Relaxed point defects in In2ZnSnAs4 (I-42m)

Each is one defect in a periodic cell, named by the atoms that it adds and removes. Nearby atoms may have rearranged, and its site needn't be the most stable one. Unless it was free, the lattice is the bulk crystal's, which may come from another functional.

Sn in place of one In atom (As64In31Sn17Zn16, charge +1), relaxed in r2SCAN:
128
Lattice="11.9676 11.9676 0 -11.9676 11.9676 0 0 11.9676 12.0064" pbc="T T T"
Sn -2.988 8.979 0.003
Zn -5.978 11.979 0.002
Zn 0.003 11.98 0.001
Sn -2.989 14.962 0.002
Sn 2.99 14.956 0.001
Zn -0.002 17.959 0
Sn 2.99 20.937 0.002
As -1.43 4.555 1.436
As -4.545 7.411 1.431
As 1.44 7.43 1.438
As -7.412 10.538 1.423
As -1.426 10.541 1.428
As 4.558 10.536 1.43
As -10.525 13.396 1.439
As -4.542 13.398 1.436
As 1.435 13.399 1.438
As 7.408 13.397 1.442
As -7.395 16.519 1.43
As -1.424 16.52 1.429
As 4.554 16.52 1.426
As -4.547 19.382 1.44
As 1.436 19.376 1.437
As -1.427 22.488 1.431
In 3.01 5.998 2.972
In 0.001 8.985 3
In 5.982 8.97 2.999
In 8.964 11.943 2.975
In -2.99 11.964 3.004
In 2.991 11.962 2.998
In -5.97 14.951 3.002
In -0.002 14.954 3.001
In 5.967 14.956 3.001
In -2.988 17.945 2.999
In 2.993 17.943 3.003
In 8.957 17.963 3.03
In -0.004 20.921 3.002
In 5.982 20.938 3.004
In 3.011 23.914 3.029
Sn 0.001 26.92 3.002
As -1.567 7.559 4.572
As -4.429 10.407 4.563
As 1.556 10.41 4.566
As -7.535 13.525 4.573
As -1.566 13.528 4.574
As 4.413 13.527 4.575
As -10.412 16.399 4.559
As -4.423 16.389 4.566
As 1.555 16.389 4.565
As 7.522 16.394 4.564
As -7.553 19.508 4.58
As -1.567 19.506 4.578
As 4.416 19.511 4.572
As -4.426 22.376 4.571
As 1.554 22.362 4.564
As -1.569 25.493 4.574
Zn -2.997 8.992 6.006
Zn 2.99 8.991 6.002
Sn -0.003 11.969 6.003
Sn 5.979 11.969 6.002
Zn -2.99 14.965 6.004
Zn 2.991 14.972 6.002
Zn 8.964 15.007 6.007
Sn -5.98 17.946 6.003
Sn 0.003 17.947 6.005
Sn 5.976 17.959 6.012
Sn 11.936 17.966 6.017
Zn -2.99 20.948 6.004
Zn 2.997 20.948 6.006
Sn 0.028 23.921 6.019
Sn 5.989 23.928 6.012
Zn 3.002 26.906 6.004
As -1.555 10.406 7.439
As -4.417 13.527 7.433
As 1.568 13.526 7.428
As -7.547 16.389 7.431
As -1.555 16.388 7.44
As 4.426 16.39 7.441
As -10.401 19.508 7.427
As -4.417 19.508 7.434
As 1.565 19.512 7.43
As 7.548 19.516 7.431
As -7.539 22.373 7.443
As -1.557 22.376 7.441
As 4.427 22.372 7.441
As -4.412 25.495 7.423
As 1.568 25.498 7.441
As -1.56 28.36 7.452
In 2.985 11.962 9.002
In 0.004 14.952 8.994
In 5.989 14.961 9.002
In -2.988 17.942 9.004
In 2.997 17.956 9
In 8.964 17.955 9.01
In -5.982 20.936 9.005
In 0.007 20.933 9.009
In 5.984 20.94 9.005
In 11.964 20.942 9.007
In -2.992 23.935 9.007
In 2.999 23.925 9.01
In 8.968 23.92 9
In 0.001 26.923 9.015
In 5.981 26.917 9.002
In 2.988 29.908 9.005
As -1.435 13.396 10.558
As -4.552 16.517 10.581
As 1.427 16.521 10.568
As -7.421 19.379 10.566
As -1.436 19.373 10.58
As 4.55 19.383 10.568
As -10.541 22.509 10.586
As -4.557 22.503 10.577
As 1.426 22.506 10.577
As 7.408 22.502 10.578
As -7.422 25.363 10.57
As -1.436 25.366 10.571
As 4.548 25.366 10.571
As -4.558 28.487 10.58
As 1.426 28.488 10.58
As -1.435 31.349 10.568
Sn 3.008 14.987 11.993
Zn -5.986 17.956 12.004
Zn 0.034 17.968 12.005
Zn 5.99 17.967 12.003
Sn 2.999 20.95 11.999
Sn 8.97 20.936 12.001
Zn 5.981 23.939 12.003
Zn 11.933 23.934 12.001
Sn 8.964 26.896 11.997

In in place of one Sn atom (As64In33Sn15Zn16, charge -1), relaxed in r2SCAN:
128
Lattice="11.9676 11.9676 0 -11.9676 11.9676 0 0 11.9676 12.0064" pbc="T T T"
Zn -0.001 5.991 -0.001
Zn -11.966 11.976 0.011
Zn -5.983 11.974 -0.001
Sn -8.983 14.95 0.008
Sn 8.973 14.961 0.002
Sn -2.985 20.946 0.007
Sn 2.995 20.94 0.005
As -1.424 4.553 1.423
As -4.549 7.416 1.439
As 1.438 7.412 1.436
As -7.409 10.54 1.424
As -1.426 10.534 1.424
As 4.557 10.531 1.426
As -4.548 13.399 1.436
As 1.436 13.396 1.432
As 7.416 13.394 1.43
As -7.411 16.515 1.429
As -1.428 16.517 1.426
As 4.557 16.519 1.429
As -4.547 19.38 1.437
As 1.432 19.379 1.432
As -1.427 22.503 1.44
As -10.534 13.397 1.452
In -0.004 8.967 2.998
In -2.993 11.957 2.997
In 2.996 11.965 2.998
In 8.989 11.992 3.012
In -5.992 14.945 3.007
In 11.931 14.938 3.016
In 0.003 14.955 2.997
In 5.986 14.953 2.998
In -8.981 17.937 3.007
In -2.986 17.947 3.006
In 8.977 17.941 2.997
In 2.992 17.95 2.998
In -5.981 20.94 3.006
In 5.975 20.939 2.998
In 0.029 20.951 3.013
In 2.976 23.895 3.017
As -1.564 7.539 4.574
As -4.432 10.406 4.565
As 1.556 10.406 4.562
As -7.561 13.522 4.573
As -1.565 13.525 4.57
As 4.422 13.526 4.575
As -10.415 16.377 4.565
As -4.432 16.39 4.564
As 1.555 16.392 4.565
As 7.535 16.393 4.565
As -7.548 19.506 4.573
As -1.564 19.518 4.57
As 4.417 19.51 4.576
As -4.418 22.374 4.561
As 1.554 22.368 4.573
As -1.573 25.495 4.579
Zn -2.993 8.982 6.001
Zn 2.994 8.982 6.003
Sn 0 11.966 6.003
Zn -2.992 14.969 6.001
Zn 2.994 14.97 6.003
Zn 8.982 14.959 5.974
Sn -5.984 17.95 6.013
Sn 0 17.961 6.003
Sn 5.983 17.952 5.993
Zn -2.981 20.961 6.023
Zn 2.98 20.961 5.977
Sn -5.972 23.933 6.003
In -0.003 23.934 6.004
Sn 5.973 23.933 6.004
Zn 2.984 26.924 6.028
Sn 0 29.907 6.003
As -1.555 10.405 7.442
As -4.42 13.525 7.43
As 1.566 13.526 7.434
As -7.537 16.39 7.438
As -1.555 16.393 7.438
As 4.432 16.391 7.44
As -10.402 19.507 7.431
As -4.418 19.51 7.427
As 1.564 19.519 7.434
As 7.549 19.507 7.432
As -7.535 22.374 7.439
As -1.558 22.367 7.433
As 4.418 22.373 7.441
As -4.407 25.49 7.432
As 1.571 25.494 7.426
As -1.553 28.344 7.439
In -0.002 14.956 9.006
In 2.985 17.948 8.998
In -2.993 17.95 9.005
In -5.975 20.939 9.006
In -0.031 20.949 8.99
In 5.98 20.94 8.998
In -8.974 23.925 9.007
In -2.978 23.895 8.989
In 8.972 23.932 9.006
In 2.978 23.959 8.99
In -5.976 26.913 8.997
In 0.035 26.906 8.988
In 5.981 26.919 9.005
In -2.987 29.905 8.997
In 2.991 29.907 9.007
In 0.006 32.902 9.007
As -1.436 13.397 10.571
As -4.558 16.519 10.573
As 1.428 16.517 10.578
As -7.419 19.383 10.565
As -1.433 19.378 10.573
As 4.547 19.38 10.567
As -10.541 22.502 10.58
As -4.56 22.507 10.582
As 1.427 22.501 10.563
As 7.41 22.499 10.577
As -7.419 25.367 10.569
As -1.435 25.364 10.552
As 4.55 25.361 10.573
As -4.555 28.483 10.575
As 1.423 28.488 10.581
As -1.438 31.347 10.568
Zn -5.983 17.961 12.005
Zn 5.985 17.957 12.005
Sn -2.995 20.94 12.003
Sn 2.986 20.946 11.999
Zn 0 23.942 11.99
Zn 5.984 23.943 12.004
Sn -2.984 26.917 11.998
Sn 2.994 26.928 12.003
Zn 0.002 29.926 12.005

Zn in place of one In atom (As64In31Sn16Zn17, charge -1), relaxed in r2SCAN:
128
Lattice="11.9676 11.9676 0 -11.9676 11.9676 0 0 11.9676 12.0064" pbc="T T T"
Sn -2.957 3.012 0.037
Zn -0.041 5.954 0.038
Zn 5.98 5.989 0.001
Sn -8.973 8.983 0
Sn 2.981 8.968 0.01
Zn -11.931 12.018 0.046
Zn 5.989 11.981 0.002
Sn -9.014 14.934 0.042
Sn -2.982 20.95 0.01
As -4.538 7.408 1.443
As 1.432 7.398 1.44
As -7.421 10.548 1.437
As -1.427 10.532 1.427
As 4.557 10.535 1.427
As -4.551 13.401 1.436
As 1.437 13.398 1.435
As 7.431 13.396 1.434
As -7.423 16.522 1.426
As -1.426 16.521 1.427
As 4.561 16.519 1.429
As -4.547 19.384 1.435
As 1.436 19.389 1.438
As -1.424 22.518 1.433
As -1.345 4.457 1.512
As -10.623 13.494 1.534
Zn -0.001 2.998 2.997
In -2.945 5.944 2.968
In -5.986 8.972 2.996
In -0.005 8.956 3.002
In -9.021 12.001 2.974
In -2.993 11.961 2.997
In 2.996 11.962 3.003
In -6 14.959 2.997
In -0.001 14.955 3.001
In 5.999 14.952 2.999
In -9.011 17.902 3.03
In -2.991 17.949 3.003
In 2.995 17.95 2.999
In -5.984 20.939 3.005
In 0.004 20.956 3.005
In -2.953 23.978 3.029
As -10.503 16.304 4.477
As -1.464 25.583 4.476
As -1.566 7.529 4.574
As -4.428 10.407 4.566
As 1.553 10.405 4.563
As -7.562 13.53 4.571
As -1.566 13.527 4.574
As 4.424 13.529 4.573
As -4.432 16.392 4.563
As 1.557 16.392 4.566
As 7.556 16.391 4.559
As -7.557 19.501 4.565
As -1.562 19.516 4.574
As 4.421 19.512 4.576
As -4.419 22.388 4.555
As 1.561 22.387 4.57
Zn -2.986 8.979 5.999
Zn 2.995 8.98 6.001
Sn -5.989 11.976 5.995
Sn 0.003 11.968 6.008
Zn -9.015 15.006 5.958
Zn -2.993 14.972 6.004
Zn 2.995 14.967 6.005
Sn -11.94 17.916 5.964
Sn 5.992 17.942 5.996
Sn -5.988 17.955 6.005
Sn -0.002 17.952 6.009
Zn -2.992 20.962 6.002
Zn 2.99 20.958 6.002
Sn -5.976 23.935 6.006
Sn -0.019 23.975 5.963
Zn -2.946 26.901 5.954
As -1.556 10.408 7.443
As -4.418 13.528 7.433
As 1.566 13.53 7.439
As -7.547 16.386 7.428
As -1.555 16.39 7.447
As 4.43 16.392 7.443
As -10.406 19.504 7.42
As -4.416 19.513 7.431
As 1.569 19.51 7.437
As 7.55 19.51 7.431
As -7.54 22.377 7.44
As -1.547 22.389 7.426
As 4.431 22.378 7.44
As -4.407 25.506 7.418
As 1.569 25.5 7.416
As -1.554 28.357 7.421
In -2.986 11.971 9.014
In -5.982 14.962 9.005
In 0.002 14.955 9.022
In -2.997 17.948 9.012
In 2.984 17.935 9.016
In -8.976 17.95 8.993
In -11.958 20.938 9.003
In -5.983 20.94 9.002
In -0.006 20.941 9.001
In 5.986 20.938 9.005
In -8.974 23.93 9.015
In -2.994 23.93 8.992
In 2.982 23.937 8.995
In -5.983 26.915 9.005
In 0.002 26.924 8.985
In -2.982 29.908 8.994
As -1.433 13.397 10.584
As -4.549 16.514 10.588
As 1.423 16.519 10.595
As -7.421 19.384 10.567
As -1.433 19.378 10.575
As 4.545 19.385 10.57
As -10.548 22.514 10.59
As -4.556 22.507 10.573
As 1.427 22.502 10.575
As 7.413 22.502 10.579
As -7.431 25.376 10.58
As -1.435 25.369 10.56
As 4.546 25.366 10.565
As -4.555 28.489 10.573
As 1.426 28.489 10.57
As -1.436 31.353 10.566
Zn -5.978 17.963 12.004
Sn -2.996 20.94 12.003
Zn -5.99 23.944 12.003
Zn -0.002 23.943 12.001
Sn -2.992 26.925 12.002
Sn 2.992 26.931 12.003
Zn 0.003 29.932 12.003
